Relaxed structures from a DFT study of the etch step (*Ge)(*GeH)2GeF + HF(g) + H2O(g) → (*Ge)(*GeH)GeF2 + *GeH2 + H2O(g) (HF breaking the Ge-Ge chain bond, with H2O as the proton's relay) on Ge(110), with one H on each top Ge atom

They can include metastable forms, forms that only their symmetry keeps from distorting, and reference structures, such as a clean host or a free molecule. Many lattices were held, and may come from another functional. Learned potentials proposed many of the starting structures, and made any amorphous part.

A slab (2 F, 60 Ge, 26 H and 1 O atoms), relaxed in r2SCAN+rVV10 with the first 24 atoms held:
89
Lattice="11.9997 0 0 0 11.3135 0 0 0 27.5" pbc="T T F"
H 2 0.518 6
H 6 0.518 6
H 10 0.518 6
H 0 3.724 6
H 4 3.724 6
H 8 3.724 6
H 2 6.175 6
H 6 6.175 6
H 10 6.175 6
H 0 9.381 6
H 4 9.381 6
H 8 9.381 6
Ge 2 1.414 7.253
Ge 6 1.414 7.253
Ge 10 1.414 7.253
Ge 0 2.828 7.253
Ge 4 2.828 7.253
Ge 8 2.828 7.253
Ge 2 7.071 7.253
Ge 6 7.071 7.253
Ge 10 7.071 7.253
Ge 0 8.485 7.253
Ge 4 8.485 7.253
Ge 8 8.485 7.253
Ge 2.001 -0.001 9.239
Ge 10 -0.001 9.239
Ge 0 4.245 9.236
Ge 3.999 4.246 9.235
Ge 8.002 4.246 9.237
Ge 1.999 5.658 9.238
Ge 6.001 5.657 9.239
Ge 10.001 5.658 9.238
Ge 0.001 9.9 9.237
Ge 4 9.896 9.241
Ge 8.002 9.897 9.239
Ge 6 11.306 9.226
Ge 1.998 1.412 11.236
Ge 6 1.417 11.206
Ge 10 1.412 11.235
Ge 3.998 2.83 11.229
Ge 8.001 2.832 11.234
Ge 11.998 2.831 11.234
Ge 1.999 7.066 11.237
Ge 6.001 7.062 11.242
Ge 9.999 7.064 11.238
Ge 4.001 8.482 11.239
Ge 8 8.483 11.236
Ge 11.998 8.484 11.234
Ge 9.999 -0.001 13.233
Ge 4.001 4.239 13.23
Ge 7.997 4.23 13.246
Ge 11.998 4.239 13.236
Ge 1.998 5.656 13.238
Ge 9.996 5.655 13.24
Ge 4.001 9.894 13.239
Ge 8.002 9.894 13.237
Ge 11.996 9.89 13.237
Ge 1.998 11.304 13.23
Ge 6.002 11.308 13.189
Ge 6.002 5.658 13.25
Ge 6.006 1.487 15.117
Ge 1.991 1.423 15.205
Ge 10.005 1.412 15.222
Ge 3.973 2.83 15.228
Ge 11.992 2.812 15.216
Ge 2.007 7.082 15.218
Ge 6.002 7.086 15.232
Ge 9.991 7.084 15.218
Ge -0.001 8.46 15.215
Ge 4.005 8.475 15.224
Ge 7.996 8.48 15.226
Ge 8.034 2.828 15.255
F 5.981 0.247 16.435
H 1.988 0.52 16.472
H 10.017 0.51 16.48
H 0 3.711 16.477
H 3.967 3.737 16.467
H 8.028 3.734 16.492
H 2.012 6.174 16.473
H 6 6.175 16.484
H 9.992 6.177 16.473
H 0 9.371 16.468
H 3.986 9.384 16.478
H 8.008 9.39 16.476
H 4.87 0.424 17.8
F 5.963 2.904 18.051
H 3.51 1.019 18.223
H 5.342 2.219 18.317
O 4.428 0.936 18.503

A slab (2 F, 60 Ge, 26 H and 1 O atoms), relaxed in r2SCAN+rVV10 with the first 24 atoms held:
89
Lattice="11.9997 0 0 0 11.3135 0 0 0 27.5" pbc="T T F"
H 2 0.518 6
H 6 0.518 6
H 10 0.518 6
H 0 3.724 6
H 4 3.724 6
H 8 3.724 6
H 2 6.175 6
H 6 6.175 6
H 10 6.175 6
H 0 9.381 6
H 4 9.381 6
H 8 9.381 6
Ge 2 1.414 7.253
Ge 6 1.414 7.253
Ge 10 1.414 7.253
Ge 0 2.828 7.253
Ge 4 2.828 7.253
Ge 8 2.828 7.253
Ge 2 7.071 7.253
Ge 6 7.071 7.253
Ge 10 7.071 7.253
Ge 0 8.485 7.253
Ge 4 8.485 7.253
Ge 8 8.485 7.253
Ge 9.99 0.008 9.238
Ge 0.004 4.236 9.232
Ge 4.01 4.239 9.235
Ge 7.997 4.233 9.249
Ge 10.003 5.644 9.227
Ge 2.003 5.654 9.232
Ge 6.006 5.66 9.243
Ge 4.009 9.905 9.234
Ge 8 9.901 9.245
Ge 11.986 9.915 9.226
Ge 2.003 11.305 9.23
Ge 6.001 0.01 9.26
Ge 2.009 1.395 11.227
Ge 0.008 2.804 11.214
Ge 3.996 2.83 11.236
Ge 1.977 7.132 11.176
Ge 6.018 7.078 11.237
Ge 10.008 7.051 11.216
Ge 4.012 8.493 11.226
Ge 8.027 8.479 11.238
Ge 11.977 8.518 11.22
Ge 6.003 1.4 11.299
Ge 10 1.393 11.256
Ge 8 2.813 11.254
Ge 3.912 4.386 13.118
Ge 0.017 4.232 13.181
Ge 7.964 4.229 13.245
Ge 10.001 5.6 13.185
Ge 5.98 5.682 13.242
Ge 1.925 5.756 13.157
Ge 0.008 9.895 13.25
Ge 2.025 11.302 13.233
Ge 10.011 0.002 13.279
Ge 3.996 9.849 13.264
Ge 8.06 9.813 13.292
Ge 6.038 11.198 13.26
H 5.19 2.358 14.756
Ge 3.84 3.037 15.099
Ge 2.042 1.437 15.195
Ge 10.093 1.462 15.246
Ge 0.07 2.846 15.178
Ge 10.044 6.969 15.171
Ge 1.988 7.075 15.199
Ge 11.982 8.439 15.21
Ge 8.112 2.876 15.283
Ge 5.989 7.056 15.258
Ge 8.055 8.334 15.255
Ge 3.991 8.444 15.255
Ge 6.493 1.053 15.38
F 7.567 11.213 16.224
H 0.091 3.761 16.427
H 4.061 3.802 16.407
H 10.106 6.046 16.413
H 1.964 6.096 16.399
H 2.11 0.604 16.491
H 10.155 0.594 16.52
H 8.057 3.771 16.533
H 5.961 6.106 16.478
H 11.928 9.334 16.47
H 3.937 9.371 16.482
H 8.202 9.095 16.58
F 5.27 0.916 16.667
H 5.527 10.636 17.832
H 6.777 9.818 17.984
O 5.837 9.794 18.192

A slab (2 F, 60 Ge, 26 H and 1 O atoms), relaxed in r2SCAN+rVV10 with the first 24 atoms held:
89
Lattice="11.9997 0 0 0 11.3135 0 0 0 27.5" pbc="T T F"
H 2 0.518 6
H 6 0.518 6
H 10 0.518 6
H 0 3.724 6
H 4 3.724 6
H 8 3.724 6
H 2 6.175 6
H 6 6.175 6
H 10 6.175 6
H 0 9.381 6
H 4 9.381 6
H 8 9.381 6
Ge 2 1.414 7.253
Ge 6 1.414 7.253
Ge 10 1.414 7.253
Ge 0 2.828 7.253
Ge 4 2.828 7.253
Ge 8 2.828 7.253
Ge 2 7.071 7.253
Ge 6 7.071 7.253
Ge 10 7.071 7.253
Ge 0 8.485 7.253
Ge 4 8.485 7.253
Ge 8 8.485 7.253
Ge 2 0 9.236
Ge 10.001 0.001 9.238
Ge 3.998 4.245 9.236
Ge 7.997 4.245 9.237
Ge 11.996 4.244 9.237
Ge 1.997 5.657 9.238
Ge 5.997 5.658 9.239
Ge 9.998 5.657 9.239
Ge 0.001 9.901 9.236
Ge 4 9.899 9.238
Ge 8.004 9.899 9.239
Ge 6.002 11.309 9.233
Ge 1.999 1.411 11.229
Ge 6.001 1.414 11.225
Ge 10.003 1.412 11.237
Ge 0.001 2.833 11.236
Ge 3.998 2.829 11.229
Ge 8.002 2.829 11.233
Ge 1.998 7.068 11.235
Ge 6.001 7.067 11.238
Ge 10.003 7.065 11.237
Ge 0 8.489 11.233
Ge 3.999 8.483 11.235
Ge 8.003 8.483 11.236
Ge 2 0.014 13.232
Ge 10.006 0.002 13.237
Ge 0.004 4.229 13.249
Ge 3.996 4.243 13.226
Ge 8.003 4.247 13.231
Ge 1.994 5.661 13.237
Ge 5.998 5.66 13.243
Ge 10.011 5.658 13.24
Ge 0.007 9.898 13.237
Ge 3.985 9.89 13.239
Ge 8.012 9.89 13.241
Ge 5.999 11.283 13.206
Ge 5.994 1.5 15.103
Ge 1.994 1.41 15.232
Ge 10.017 1.419 15.224
Ge 0.011 2.814 15.243
Ge 3.963 2.835 15.224
Ge 8.034 2.824 15.22
Ge 2.002 7.08 15.223
Ge 5.998 7.09 15.222
Ge 10.003 7.087 15.218
Ge 0.006 8.473 15.219
Ge 3.995 8.475 15.227
Ge 8.001 8.473 15.226
H 2.001 0.446 16.435
H 9.995 0.512 16.478
H 0.005 3.72 16.495
H 4.026 3.739 16.464
H 7.989 3.718 16.475
H 1.998 6.165 16.472
H 5.998 6.179 16.474
H 10.009 6.175 16.471
H 0.005 9.38 16.474
H 3.991 9.386 16.478
H 8.004 9.386 16.475
F 5.969 0.423 16.567
H 4.734 0.44 17.774
F 2.39 2.412 18.274
O 4.018 0.47 18.439
H 3.013 1.683 18.351
H 4.452 0.394 19.293

A slab (2 F, 60 Ge, 26 H and 1 O atoms), relaxed in r2SCAN+rVV10 with the first 24 atoms held:
89
Lattice="11.9997 0 0 0 11.3135 0 0 0 27.5" pbc="T T F"
H 2 0.518 6
H 6 0.518 6
H 10 0.518 6
H 0 3.724 6
H 4 3.724 6
H 8 3.724 6
H 2 6.175 6
H 6 6.175 6
H 10 6.175 6
H 0 9.381 6
H 4 9.381 6
H 8 9.381 6
Ge 2 1.414 7.253
Ge 6 1.414 7.253
Ge 10 1.414 7.253
Ge 0 2.828 7.253
Ge 4 2.828 7.253
Ge 8 2.828 7.253
Ge 2 7.071 7.253
Ge 6 7.071 7.253
Ge 10 7.071 7.253
Ge 0 8.485 7.253
Ge 4 8.485 7.253
Ge 8 8.485 7.253
Ge 2 0.001 9.238
Ge 10 0 9.238
Ge 3.997 4.245 9.236
Ge 7.997 4.243 9.236
Ge 11.997 4.244 9.237
Ge 1.997 5.659 9.239
Ge 5.998 5.657 9.239
Ge 9.997 5.657 9.238
Ge 0 9.901 9.236
Ge 3.998 9.899 9.238
Ge 8.002 9.899 9.238
Ge 6 11.308 9.231
Ge 2.001 1.41 11.237
Ge 6 1.412 11.223
Ge 10.002 1.409 11.236
Ge 0.001 2.829 11.234
Ge 3.999 2.83 11.233
Ge 8.001 2.827 11.23
Ge 1.999 7.069 11.236
Ge 6 7.064 11.239
Ge 10.001 7.067 11.233
Ge -0.001 8.487 11.233
Ge 4.001 8.485 11.235
Ge 8 8.484 11.235
Ge 0.002 4.238 13.235
Ge 4.001 4.244 13.232
Ge 8.001 4.244 13.225
Ge 1.998 5.661 13.238
Ge 6.001 5.663 13.247
Ge 10.004 5.659 13.234
Ge 0 9.888 13.24
Ge 3.993 9.882 13.246
Ge 8.009 9.885 13.244
Ge 2 11.306 13.233
Ge 6 11.287 13.206
Ge 10.003 11.308 13.233
Ge 6.001 1.504 15.105
Ge 1.995 1.412 15.216
Ge 10.009 1.419 15.213
Ge 0.005 2.811 15.216
Ge 3.964 2.833 15.228
Ge 8.037 2.836 15.222
Ge 2.004 7.08 15.224
Ge 6 7.072 15.24
Ge 9.994 7.078 15.219
Ge 4.005 8.465 15.233
Ge 7.994 8.466 15.229
Ge 11.998 8.459 15.219
F 6.01 0.401 16.55
H 1.995 0.511 16.475
H 10.003 0.519 16.474
H 0.004 3.712 16.476
H 3.994 3.722 16.48
H 8.01 3.728 16.473
H 1.998 6.162 16.471
H 6.003 6.155 16.482
H 10.001 6.161 16.468
H 3.995 9.384 16.478
H 8.008 9.383 16.476
H 11.997 9.372 16.471
H 6.096 1.157 18.089
F 5.998 4.156 18.114
H 6.05 3.247 18.429
O 6.129 1.747 18.867
H 6.944 1.531 19.329

A slab (2 F, 60 Ge, 26 H and 1 O atoms), relaxed in r2SCAN+rVV10 with the first 24 atoms held:
89
Lattice="11.9997 0 0 0 11.3135 0 0 0 27.5" pbc="T T F"
H 2 0.518 6
H 6 0.518 6
H 10 0.518 6
H 0 3.724 6
H 4 3.724 6
H 8 3.724 6
H 2 6.175 6
H 6 6.175 6
H 10 6.175 6
H 0 9.381 6
H 4 9.381 6
H 8 9.381 6
Ge 2 1.414 7.253
Ge 6 1.414 7.253
Ge 10 1.414 7.253
Ge 0 2.828 7.253
Ge 4 2.828 7.253
Ge 8 2.828 7.253
Ge 2 7.071 7.253
Ge 6 7.071 7.253
Ge 10 7.071 7.253
Ge 0 8.485 7.253
Ge 4 8.485 7.253
Ge 8 8.485 7.253
Ge 2 -0.001 9.237
Ge 9.999 0 9.237
Ge 3.997 4.245 9.235
Ge 7.997 4.243 9.238
Ge 11.996 4.246 9.236
Ge 1.998 5.659 9.238
Ge 5.998 5.656 9.238
Ge 9.995 5.657 9.238
Ge 3.999 9.898 9.238
Ge 8.001 9.899 9.238
Ge 11.999 9.9 9.237
Ge 6 11.31 9.233
Ge 2 1.412 11.232
Ge 6.002 1.412 11.225
Ge 10 1.411 11.234
Ge 0 2.83 11.23
Ge 4 2.829 11.229
Ge 8.001 2.83 11.236
Ge 2 7.071 11.234
Ge 6.001 7.064 11.238
Ge 9.997 7.066 11.235
Ge 4.003 8.485 11.239
Ge 7.999 8.488 11.237
Ge 11.996 8.484 11.231
Ge 6.002 0.004 13.227
Ge 9.999 0.001 13.233
Ge 4.002 4.238 13.229
Ge 8.001 4.231 13.244
Ge 11.996 4.234 13.236
Ge 1.998 5.649 13.227
Ge 6.005 5.657 13.242
Ge 10 5.654 13.235
Ge 4.001 9.9 13.239
Ge 8.001 9.897 13.241
Ge 11.996 9.892 13.23
Ge 1.996 11.307 13.226
Ge 1.986 1.406 15.207
Ge 10.003 1.415 15.221
Ge 6.002 1.492 15.172
Ge 3.958 2.818 15.216
Ge 11.998 2.805 15.215
Ge 2.007 7.1 15.19
Ge 6.013 7.087 15.221
Ge 9.995 7.077 15.218
Ge 4.016 8.479 15.224
Ge 8.006 8.481 15.227
Ge 11.992 8.469 15.214
Ge 8.034 2.834 15.254
F 5.988 0.362 16.539
H 1.989 0.504 16.465
H 10.015 0.505 16.473
H 0.011 3.709 16.472
H 3.911 3.73 16.451
H 8.049 3.745 16.488
H 1.989 6.177 16.451
H 6.015 6.174 16.47
H 10.006 6.169 16.473
H 0.008 9.372 16.472
H 3.993 9.378 16.484
H 8.016 9.392 16.476
H 3.352 5.704 17.735
F 5.982 4.074 18.033
H 5.205 4.59 18.225
O 3.885 5.504 18.518
H 4.071 6.355 18.927

A slab (2 F, 60 Ge, 26 H and 1 O atoms), relaxed in r2SCAN+rVV10 with the first 24 atoms held:
89
Lattice="11.9997 0 0 0 11.3135 0 0 0 27.5" pbc="T T F"
H 2 0.518 6
H 6 0.518 6
H 10 0.518 6
H 0 3.724 6
H 4 3.724 6
H 8 3.724 6
H 2 6.175 6
H 6 6.175 6
H 10 6.175 6
H 0 9.381 6
H 4 9.381 6
H 8 9.381 6
Ge 2 1.414 7.253
Ge 6 1.414 7.253
Ge 10 1.414 7.253
Ge 0 2.828 7.253
Ge 4 2.828 7.253
Ge 8 2.828 7.253
Ge 2 7.071 7.253
Ge 6 7.071 7.253
Ge 10 7.071 7.253
Ge 0 8.485 7.253
Ge 4 8.485 7.253
Ge 8 8.485 7.253
Ge 1.999 0 9.238
Ge 9.999 0 9.238
Ge 3.997 4.245 9.236
Ge 7.998 4.246 9.234
Ge 11.997 4.243 9.236
Ge 1.997 5.657 9.238
Ge 5.998 5.658 9.239
Ge 9.999 5.657 9.238
Ge -0.001 9.902 9.235
Ge 3.997 9.898 9.238
Ge 8.001 9.899 9.238
Ge 5.999 11.308 9.23
Ge 1.998 1.409 11.236
Ge 5.997 1.415 11.218
Ge 9.998 1.409 11.235
Ge 3.996 2.83 11.231
Ge 7.999 2.829 11.227
Ge 11.998 2.828 11.232
Ge 1.997 7.068 11.234
Ge 5.999 7.065 11.24
Ge 10.001 7.068 11.233
Ge -0.001 8.487 11.23
Ge 3.999 8.483 11.235
Ge 7.999 8.484 11.235
Ge 3.997 4.244 13.229
Ge 7.999 4.245 13.221
Ge 11.998 4.235 13.235
Ge 1.994 5.658 13.234
Ge 5.998 5.662 13.247
Ge 10.003 5.658 13.233
Ge 3.993 9.884 13.243
Ge 8.007 9.885 13.242
Ge 11.998 9.891 13.234
Ge 1.998 11.307 13.232
Ge 6 11.288 13.201
Ge 9.999 11.311 13.235
Ge 5.998 1.507 15.098
Ge 1.991 1.413 15.214
Ge 10.001 1.415 15.218
Ge 3.961 2.833 15.224
Ge 8.035 2.839 15.217
Ge 11.997 2.806 15.215
Ge 2.003 7.079 15.217
Ge 6 7.072 15.24
Ge 9.996 7.08 15.216
Ge 0.001 8.461 15.212
Ge 4.004 8.465 15.229
Ge 7.995 8.467 15.229
F 6.017 0.402 16.544
H 1.995 0.513 16.473
H 9.99 0.516 16.477
H 0.001 3.71 16.473
H 3.994 3.721 16.476
H 8.012 3.742 16.459
H 1.995 6.165 16.467
H 5.998 6.151 16.481
H 10.008 6.165 16.465
H 0 9.371 16.466
H 3.992 9.381 16.476
H 8.008 9.383 16.475
H 6.631 1.124 17.958
F 6.032 4.024 18.139
H 6.407 3.165 18.358
O 6.996 1.734 18.632
H 6.726 1.381 19.485

A slab (2 F, 60 Ge and 24 H atoms), relaxed in r2SCAN+rVV10 with the first 24 atoms held:
86
Lattice="11.9997 0 0 0 11.3135 0 0 0 27.5" pbc="T T F"
H 2 0.518 6
H 6 0.518 6
H 10 0.518 6
H 0 3.724 6
H 4 3.724 6
H 8 3.724 6
H 2 6.175 6
H 6 6.175 6
H 10 6.175 6
H 0 9.381 6
H 4 9.381 6
H 8 9.381 6
Ge 2 1.414 7.253
Ge 6 1.414 7.253
Ge 10 1.414 7.253
Ge 0 2.828 7.253
Ge 4 2.828 7.253
Ge 8 2.828 7.253
Ge 2 7.071 7.253
Ge 6 7.071 7.253
Ge 10 7.071 7.253
Ge 0 8.485 7.253
Ge 4 8.485 7.253
Ge 8 8.485 7.253
Ge 9.991 0.008 9.237
Ge 0.002 4.234 9.233
Ge 4.005 4.239 9.233
Ge 7.998 4.232 9.248
Ge 10.003 5.644 9.228
Ge 1.999 5.655 9.234
Ge 6.004 5.655 9.237
Ge 4.009 9.905 9.234
Ge 8 9.902 9.245
Ge 11.986 9.915 9.225
Ge 2.002 11.305 9.232
Ge 6 0.01 9.259
Ge 2.007 1.394 11.229
Ge 0.009 2.807 11.22
Ge 3.993 2.828 11.231
Ge 8.006 2.807 11.249
Ge 10.01 7.049 11.22
Ge 1.977 7.135 11.177
Ge 6.019 7.079 11.224
Ge 4.013 8.495 11.228
Ge 8.029 8.478 11.237
Ge 11.977 8.52 11.222
Ge 6.004 1.402 11.294
Ge 10.005 1.39 11.256
Ge 3.907 4.38 13.114
Ge 0.018 4.238 13.189
Ge 7.973 4.217 13.243
Ge 10.002 5.606 13.196
Ge 5.984 5.656 13.206
Ge 1.929 5.762 13.16
Ge 2.024 11.308 13.241
Ge 10.012 0 13.281
Ge 8.058 9.813 13.289
Ge 0.011 9.896 13.253
Ge 4.003 9.863 13.261
Ge 6.043 11.21 13.259
H 5.201 2.369 14.74
Ge 3.855 3.038 15.098
Ge 2.05 1.447 15.202
Ge 10.097 1.461 15.248
Ge 0.073 2.85 15.185
Ge 6.005 7.025 15.209
Ge 10.046 6.98 15.184
Ge 2 7.081 15.207
Ge 4.02 8.434 15.236
Ge 11.991 8.444 15.217
Ge 8.112 2.868 15.284
Ge 8.048 8.334 15.254
Ge 6.5 1.039 15.391
F 7.577 11.196 16.208
H 0.085 3.77 16.431
H 4.087 3.805 16.404
H 1.985 6.103 16.407
H 5.965 6.085 16.439
H 10.106 6.054 16.424
H 2.116 0.612 16.497
H 10.16 0.594 16.521
H 8.061 3.773 16.527
H 11.944 9.341 16.479
H 4.026 9.351 16.482
F 5.266 0.915 16.646
H 8.111 9.078 16.593
